Relaxed structures from a DFT study of the reaction C2H5* → C2H4* + H* on Al/Ni-terminated NiAl(110) precovered with 4.3 CN per nm²

They can include metastable forms and reference structures, such as a clean host or a free molecule. Learned potentials proposed many of the starting structures, and made any amorphous part.

A slab (Al32C4N4Ni32), relaxed in rev-vdW-DF2 with the first 32 atoms held:
72
Lattice="9.9787 0 0 -3.3262 9.408 0 0 0 22.5" pbc="T T F"
Ni 0 0 6
Al 2.495 0 6
Ni 4.989 0 6
Al 7.484 0 6
Al -0.832 2.352 6
Ni 1.663 2.352 6
Al 4.158 2.352 6
Ni 6.652 2.352 6
Ni -1.663 4.704 6
Al 0.832 4.704 6
Ni 3.326 4.704 6
Al 5.821 4.704 6
Al -2.495 7.056 6
Ni 0 7.056 6
Al 2.495 7.056 6
Ni 4.989 7.056 6
Al 0.832 1.176 8.037
Ni 3.326 1.176 8.037
Al 5.821 1.176 8.037
Ni 8.316 1.176 8.037
Ni 0 3.528 8.037
Al 2.495 3.528 8.037
Ni 4.989 3.528 8.037
Al 7.484 3.528 8.037
Al -0.832 5.88 8.037
Ni 1.663 5.88 8.037
Al 4.158 5.88 8.037
Ni 6.653 5.88 8.037
Ni -1.663 8.232 8.037
Al 0.832 8.232 8.037
Ni 3.326 8.232 8.037
Al 5.821 8.232 8.037
Ni 4.97 0 10.045
Al 7.501 0.003 10.007
Al 9.154 2.319 10.038
Al 4.174 2.363 10.011
Al 0.822 4.71 10.02
Al 5.812 4.695 10.02
Al -2.484 7.042 10.034
Ni 5.004 7.027 10.035
Al 2.502 7.072 10.013
Al -0.819 9.386 10.04
Ni 1.649 2.369 10.103
Ni 6.676 2.373 10.127
Ni 3.317 4.698 10.129
Ni 0.023 7.075 10.135
Ni -3.285 9.391 10.116
Ni 8.3 4.639 10.184
Ni 3.394 1.197 11.91
Ni 1.704 5.955 11.929
Ni 3.364 8.281 11.931
Ni 8.265 1.059 11.992
Ni 0.018 3.513 11.951
Ni 4.983 3.47 11.986
Ni 6.63 5.893 11.963
Al 0.963 1.104 12.123
Al 5.815 1.136 12.123
Al -0.908 5.947 12.112
Al 4.072 6.018 12.136
Ni -1.712 8.228 12.054
Al 5.802 8.206 12.119
Al 2.584 3.455 12.192
Al 7.475 3.49 12.272
Al 0.986 8.242 12.26
C 0.435 5.128 13.345
C -0.359 1.886 13.358
C 5.285 5.039 13.352
N 1.448 4.44 13.485
N 8.63 2.578 13.57
N 6.3 4.383 13.585
C -0.755 8.41 13.604
N 0.257 8.466 14.242
